Relaxed structures: R-3c Zr3O(0001) on Pmc21 InGaN2(010) [wurtzite (10-10)]

2 cells of Zr3O(0001) on 3 of InGaN2(010), with [1-210] along [001]; the film is strained by +2.5% and −3.4% in the plane and +0.6% along its normal. The learned potential PET-MAD placed the film on the substrate, for up to three pairs of terminations. DFT then relaxed up to 6 Å on each side of the interface, with the rest of the substrate held and the rest of the film rigid, and the same atoms of each slab alone.

The interface (24 Ga, 24 In, 48 N, 10 O and 30 Zr atoms), relaxed in r2SCAN+rVV10:
136
Lattice="0 5.4497 0 -10.0234 0 0 0 0 50.4" pbc="T T F"
N -10.022 3.218 7.691
N -6.681 3.218 7.691
N -3.34 3.218 7.691
In -6.683 5.247 7.917
In -3.342 5.247 7.917
In -0.001 5.247 7.917
Ga -8.351 2.714 8.53
Ga -5.01 2.714 8.53
Ga -1.669 2.714 8.53
N -8.354 0.776 8.732
N -5.013 0.776 8.732
N -1.672 0.776 8.732
N -8.353 3.503 10.383
N -5.012 3.503 10.383
N -1.671 3.503 10.383
Ga -8.353 5.433 10.555
Ga -5.011 5.433 10.555
Ga -1.67 5.433 10.555
N -6.682 0.567 11.407
N -3.341 0.567 11.407
N 0 0.567 11.407
In -6.682 2.741 11.452
In -3.341 2.741 11.452
In 0 2.741 11.452
In -6.682 5.449 13.489
In -3.341 5.449 13.489
In 0 5.449 13.489
N -6.682 3.278 13.555
N -3.341 3.278 13.555
N 0 3.278 13.555
Ga -8.353 2.717 14.463
Ga -5.012 2.717 14.463
Ga -1.671 2.717 14.463
N -8.353 0.774 14.562
N -5.012 0.774 14.562
N -1.671 0.774 14.562
N -8.353 3.499 16.24
N -5.012 3.499 16.24
N -1.671 3.499 16.24
Ga -8.353 5.442 16.339
Ga -5.012 5.442 16.339
Ga -1.671 5.442 16.339
N -6.682 0.553 17.247
N -3.341 0.553 17.247
N 0 0.553 17.247
In -6.682 2.724 17.313
In -3.341 2.724 17.313
In 0 2.724 17.313
In -6.682 5.449 19.337
In -3.341 5.449 19.337
In 0 5.449 19.337
N -6.682 3.278 19.403
N -3.341 3.278 19.403
N 0 3.278 19.403
Ga -8.353 2.717 20.312
Ga -5.012 2.717 20.312
Ga -1.671 2.717 20.312
N -8.353 0.774 20.411
N -5.012 0.774 20.411
N -1.671 0.774 20.411
N -8.353 3.499 22.088
N -5.012 3.499 22.088
N -1.671 3.499 22.088
Ga -8.353 5.442 22.187
Ga -5.012 5.442 22.187
Ga -1.671 5.442 22.187
N -6.682 0.553 23.096
N -3.341 0.553 23.096
N 0 0.553 23.096
In -6.682 2.724 23.162
In -3.341 2.724 23.162
In 0 2.724 23.162
In -0.003 0.003 25.186
N -6.677 3.28 25.242
N -3.344 3.281 25.244
N -0.002 3.286 25.24
In -6.678 5.448 25.185
In -3.344 5.448 25.186
Ga -8.352 2.726 26.139
Ga -1.671 2.728 26.145
N -8.35 0.791 26.247
Ga -5.011 2.718 26.155
N -5.011 0.779 26.268
N -1.676 0.791 26.254
N -8.35 3.539 27.88
N -5.01 3.514 27.907
N -1.672 3.54 27.89
Ga -8.347 0.029 28.018
Ga -5.01 0.009 28.042
Ga -1.68 0.031 28.028
N 0 0.585 28.933
N -6.688 0.561 28.963
N -3.341 0.556 28.98
In -10.017 2.925 29.079
In -6.702 2.876 29.081
In -3.324 2.87 29.084
Zr -6.636 0.426 31.026
Zr -9.989 0.546 30.977
Zr -3.417 0.455 31.054
Zr -5.013 3.225 31.576
Zr -1.649 3.309 31.636
Zr -8.354 3.24 31.658
O -10.012 2.167 32.683
O -4.987 5.059 32.716
Zr -1.602 1.222 33.891
Zr -8.364 1.27 33.987
Zr -5.099 1.332 33.991
Zr -6.618 4.072 33.964
Zr -3.375 4.078 34.002
Zr -0.098 3.941 34.137
O -6.716 2.286 35.285
O -1.708 4.974 35.31
Zr -3.327 0.504 36.55
Zr -8.339 3.229 36.55
Zr -6.801 0.507 36.65
Zr -0.048 0.482 36.601
Zr -5.06 3.207 36.601
Zr -1.789 3.232 36.65
O -3.387 2.268 37.904
O -8.399 4.993 37.904
Zr -5.017 1.297 39.13
Zr -0.005 4.022 39.13
Zr -1.754 1.318 39.194
Zr -6.765 4.042 39.194
Zr -8.524 1.295 39.263
Zr -3.513 4.02 39.263
O -0.104 2.269 40.453
O -5.116 4.994 40.453
Zr -6.756 0.541 41.655
Zr -3.419 0.49 41.735
Zr -8.431 3.215 41.735
Zr -1.744 3.266 41.655
Zr -0.243 0.48 41.806
Zr -5.255 3.205 41.806
O -6.855 2.305 42.747
O -1.844 5.03 42.747

The strained slab of R-3c Zr3O(0001) alone (10 O and 30 Zr atoms), relaxed in r2SCAN+rVV10:
40
Lattice="0 5.4497 0 -10.0234 0 0 0 0 25.6" pbc="T T F"
Zr -9.974 0.484 7.117
Zr -4.963 3.21 7.117
Zr -6.637 0.522 7.229
Zr -3.405 0.512 7.236
Zr -8.416 3.236 7.236
Zr -1.625 3.247 7.228
O -10.002 2.243 8.469
O -4.989 4.968 8.469
Zr -1.611 1.261 9.639
Zr -6.623 3.985 9.639
Zr -8.369 1.298 9.711
Zr -3.357 4.022 9.711
Zr -5.106 1.289 9.781
Zr -0.095 4.013 9.781
O -6.722 2.25 11.022
O -1.711 4.975 11.023
Zr -3.332 0.486 12.287
Zr -0.053 0.464 12.338
Zr -8.344 3.211 12.287
Zr -5.064 3.188 12.338
Zr -6.806 0.489 12.387
Zr -1.794 3.214 12.387
O -3.392 2.25 13.641
O -8.403 4.975 13.641
Zr -5.022 1.279 14.867
Zr -1.758 1.3 14.932
Zr -6.77 4.024 14.932
Zr -0.01 4.004 14.867
Zr -8.529 1.277 15.001
Zr -3.517 4.002 15.001
O -0.109 2.251 16.19
O -5.121 4.976 16.19
Zr -6.761 0.523 17.393
Zr -1.749 3.248 17.393
Zr -3.424 0.472 17.472
Zr -0.248 0.462 17.543
Zr -8.436 3.197 17.472
Zr -5.259 3.187 17.543
O -6.86 2.287 18.484
O -1.848 5.012 18.484

The interface (24 Ga, 24 In, 48 N, 10 O and 30 Zr atoms), relaxed in r2SCAN+rVV10:
136
Lattice="0 5.4497 0 -10.0234 0 0 0 0 48" pbc="T T F"
N -8.353 3.511 6.52
N -5.012 3.511 6.52
N -1.671 3.511 6.52
Ga -8.356 5.277 6.886
Ga -5.015 5.277 6.886
Ga -1.673 5.277 6.886
N -6.685 0.595 7.469
N -3.344 0.595 7.469
N -0.003 0.595 7.469
In -6.681 2.744 7.467
In -3.34 2.744 7.467
In 0.001 2.744 7.467
N -6.684 3.261 9.631
N -3.343 3.261 9.631
N -0.002 3.261 9.631
In -6.685 5.421 9.621
In -3.344 5.421 9.621
In -0.003 5.421 9.621
Ga -8.354 2.728 10.533
Ga -5.013 2.728 10.533
Ga -1.671 2.728 10.533
N -8.355 0.78 10.643
N -5.014 0.78 10.643
N -1.673 0.78 10.643
N -8.353 3.499 12.322
N -5.012 3.499 12.322
N -1.671 3.499 12.322
Ga -8.353 5.442 12.421
Ga -5.012 5.442 12.421
Ga -1.671 5.442 12.421
N -6.682 0.553 13.33
N -3.341 0.553 13.33
N 0 0.553 13.33
In -6.682 2.724 13.396
In -3.341 2.724 13.396
In 0 2.724 13.396
In -6.682 5.449 15.419
In -3.341 5.449 15.419
In 0 5.449 15.419
N -6.682 3.278 15.485
N -3.341 3.278 15.485
N 0 3.278 15.485
Ga -8.353 2.717 16.394
Ga -5.012 2.717 16.394
Ga -1.671 2.717 16.394
N -8.353 0.774 16.493
N -5.012 0.774 16.493
N -1.671 0.774 16.493
N -8.353 3.499 18.171
N -5.012 3.499 18.171
N -1.671 3.499 18.171
Ga -8.353 5.442 18.269
Ga -5.012 5.442 18.269
Ga -1.671 5.442 18.269
N -6.682 0.553 19.178
N -3.341 0.553 19.178
N 0 0.553 19.178
In -6.682 2.724 19.244
In -3.341 2.724 19.244
In 0 2.724 19.244
N -6.682 3.278 21.334
N -3.341 3.278 21.334
N 0 3.278 21.334
In -6.682 5.449 21.268
In -3.341 5.449 21.268
In 0 5.449 21.268
Ga -8.353 2.717 22.243
Ga -5.012 2.717 22.243
Ga -1.671 2.717 22.243
N -8.353 0.774 22.341
N -5.012 0.774 22.341
N -1.671 0.774 22.341
N -8.359 3.514 23.983
N -5.01 3.513 23.98
N -1.66 3.512 23.982
Ga -8.356 5.442 24.142
Ga -5.011 5.44 24.14
Ga -1.666 5.44 24.142
In -10.021 2.709 25.026
In -6.684 2.709 24.997
In -3.335 2.704 24.993
N -6.684 0.54 25.101
N -3.339 0.535 25.099
N 0 0.537 25.116
N -6.673 3.293 27.027
N -3.334 3.279 27.024
N -10.013 3.281 27.071
In -6.686 0.043 27.24
In -3.341 0.03 27.234
In -10.019 0.044 27.265
Ga -8.317 2.933 28.039
Ga -5.008 2.877 28.014
Ga -1.689 2.917 28.034
N -5.016 0.843 28.501
N -8.329 0.905 28.542
N -1.692 0.896 28.538
Zr -10.015 1.98 30.05
Zr -6.663 1.996 30.174
Zr -3.398 1.969 30.154
Zr -4.993 4.697 30.155
Zr -8.415 4.788 30.238
Zr -1.646 4.783 30.202
O -4.995 1.058 31.443
O 0.001 3.725 31.425
Zr -1.624 2.746 32.644
Zr -6.627 0.054 32.659
Zr -3.375 0.083 32.721
Zr -8.38 2.779 32.701
Zr -0.104 0.032 32.79
Zr -5.11 2.781 32.802
O -1.722 1.015 34.014
O -6.743 3.744 34.011
Zr -3.348 1.977 35.273
Zr -0.069 1.955 35.325
Zr -8.359 4.702 35.273
Zr -5.08 4.68 35.325
Zr -6.821 1.98 35.373
Zr -1.81 4.705 35.373
O -8.419 1.017 36.627
O -3.407 3.741 36.627
Zr -0.026 0.046 37.853
Zr -6.786 0.066 37.918
Zr -5.037 2.771 37.853
Zr -1.774 2.791 37.918
Zr -3.533 0.043 37.987
Zr -8.545 2.768 37.987
O -5.137 1.018 39.177
O -0.125 3.743 39.177
Zr -6.777 2.014 40.379
Zr -1.765 4.739 40.379
Zr -3.44 1.964 40.458
Zr -0.263 1.953 40.529
Zr -8.451 4.689 40.458
Zr -5.275 4.678 40.529
O -1.864 1.053 41.471
O -6.876 3.778 41.471

The interface (24 Ga, 24 In, 48 N, 10 O and 30 Zr atoms), relaxed in r2SCAN+rVV10:
136
Lattice="0 5.4497 0 -10.0234 0 0 0 0 48" pbc="T T F"
N -10.022 3.218 6.857
N -6.681 3.218 6.857
N -3.34 3.218 6.857
In -6.683 5.247 7.083
In -3.342 5.247 7.083
In -0.001 5.247 7.083
Ga -8.351 2.714 7.696
Ga -5.01 2.714 7.696
Ga -1.669 2.714 7.696
N -8.354 0.776 7.898
N -5.013 0.776 7.898
N -1.672 0.776 7.898
N -8.353 3.503 9.549
N -5.012 3.503 9.549
N -1.671 3.503 9.549
Ga -8.353 5.433 9.721
Ga -5.011 5.433 9.721
Ga -1.67 5.433 9.721
N -6.682 0.567 10.573
N -3.341 0.567 10.573
N 0 0.567 10.573
In -6.682 2.741 10.618
In -3.341 2.741 10.618
In 0 2.741 10.618
N -6.682 3.278 12.721
N -3.341 3.278 12.721
N 0 3.278 12.721
In -6.682 5.449 12.655
In -3.341 5.449 12.655
In 0 5.449 12.655
Ga -8.353 2.717 13.63
Ga -5.012 2.717 13.63
Ga -1.671 2.717 13.63
N -8.353 0.774 13.728
N -5.012 0.774 13.728
N -1.671 0.774 13.728
N -8.353 3.499 15.406
N -5.012 3.499 15.406
N -1.671 3.499 15.406
Ga -8.353 5.442 15.505
Ga -5.012 5.442 15.505
Ga -1.671 5.442 15.505
N -6.682 0.553 16.414
N -3.341 0.553 16.414
N 0 0.553 16.414
In -6.682 2.724 16.48
In -3.341 2.724 16.48
In 0 2.724 16.48
In -6.682 5.449 18.503
In -3.341 5.449 18.503
In 0 5.449 18.503
N -6.682 3.278 18.569
N -3.341 3.278 18.569
N 0 3.278 18.569
Ga -8.353 2.717 19.478
Ga -5.012 2.717 19.478
Ga -1.671 2.717 19.478
N -8.353 0.774 19.577
N -5.012 0.774 19.577
N -1.671 0.774 19.577
N -8.353 3.499 21.255
N -5.012 3.499 21.255
N -1.671 3.499 21.255
Ga -8.353 5.442 21.353
Ga -5.012 5.442 21.353
Ga -1.671 5.442 21.353
N -6.682 0.553 22.262
N -3.341 0.553 22.262
N 0 0.553 22.262
In -6.682 2.724 22.328
In -3.341 2.724 22.328
In 0 2.724 22.328
In -3.344 5.446 24.35
In -10.014 0.01 24.365
In -6.695 0.008 24.364
N -9.989 3.289 24.398
N -6.717 3.287 24.399
N -3.343 3.273 24.416
Ga -5.068 2.717 25.26
Ga -1.616 2.722 25.256
N -5.005 0.779 25.436
N -1.683 0.784 25.433
Ga -8.353 2.725 25.373
N -8.355 0.782 25.462
N -5.076 3.504 27.024
N -1.606 3.515 27.017
N -8.349 3.517 27.133
Ga -5.029 5.431 27.222
Ga -1.667 5.44 27.217
Ga -8.349 0.017 27.258
In -3.336 2.601 27.725
N -6.644 0.566 28.138
N -0.053 0.576 28.138
N -3.346 0.476 28.191
In -6.672 2.831 28.323
In -0.011 2.874 28.317
O -3.277 2.76 29.843
O -8.348 4.901 29.895
Zr -9.982 0.549 30.234
Zr -6.62 0.436 30.261
Zr -3.448 0.593 30.363
Zr -4.972 3.328 30.895
Zr -8.338 3.21 30.97
Zr -1.657 3.347 30.994
O -10.008 2.179 32.027
O -5.004 5.139 32.067
Zr -1.605 1.267 33.238
Zr -5.119 1.418 33.305
Zr -6.636 4.155 33.315
Zr -3.374 4.155 33.342
Zr -8.381 1.329 33.412
Zr -0.077 3.981 33.502
O -6.706 2.361 34.643
O -1.705 5.031 34.664
Zr -3.323 0.568 35.902
Zr -8.335 3.292 35.902
Zr -0.044 0.545 35.954
Zr -6.797 0.571 36.002
Zr -5.056 3.27 35.954
Zr -1.785 3.296 36.002
O -3.404 2.329 37.256
O -8.416 5.053 37.256
Zr -5.03 1.351 38.468
Zr -0.018 4.076 38.468
Zr -8.526 1.356 38.616
Zr -1.756 1.387 38.559
Zr -6.767 4.111 38.559
Zr -3.514 4.081 38.616
O -0.12 2.321 39.797
O -5.132 5.046 39.797
Zr -6.73 0.579 41.051
Zr -3.513 0.617 41.073
Zr -8.524 3.342 41.073
Zr -1.718 3.304 41.051
Zr -0.131 0.558 41.178
Zr -5.143 3.283 41.178

The strained slab of R-3c Zr3O(0001) alone (10 O and 30 Zr atoms), relaxed in r2SCAN+rVV10:
40
Lattice="0 5.4497 0 -10.0234 0 0 0 0 25.6" pbc="T T F"
O -3.255 2.36 7.08
O -8.267 5.085 7.08
Zr -9.873 0.548 7.978
Zr -4.861 3.272 7.979
Zr -6.705 0.531 8.11
Zr -1.693 3.255 8.11
Zr -3.418 0.583 8.174
Zr -8.43 3.309 8.174
O -10.015 2.297 9.389
O -5.003 5.021 9.389
Zr -1.616 1.322 10.56
Zr -6.628 4.046 10.56
Zr -8.392 1.33 10.657
Zr -5.11 1.345 10.708
Zr -3.38 4.054 10.657
Zr -0.099 4.07 10.708
O -6.731 2.307 11.949
O -1.719 5.032 11.949
Zr -3.336 0.542 13.21
Zr -8.347 3.267 13.21
Zr -6.809 0.545 13.31
Zr -0.056 0.52 13.261
Zr -5.068 3.244 13.261
Zr -1.797 3.27 13.31
O -3.416 2.303 14.564
O -8.428 5.028 14.564
Zr -5.043 1.325 15.775
Zr -0.031 4.05 15.775
Zr -8.538 1.331 15.923
Zr -1.768 1.361 15.867
Zr -6.78 4.086 15.867
Zr -3.526 4.055 15.923
O -0.133 2.295 17.105
O -5.145 5.02 17.105
Zr -6.742 0.553 18.359
Zr -3.525 0.591 18.381
Zr -8.537 3.316 18.381
Zr -1.731 3.278 18.359
Zr -0.143 0.532 18.485
Zr -5.155 3.257 18.485
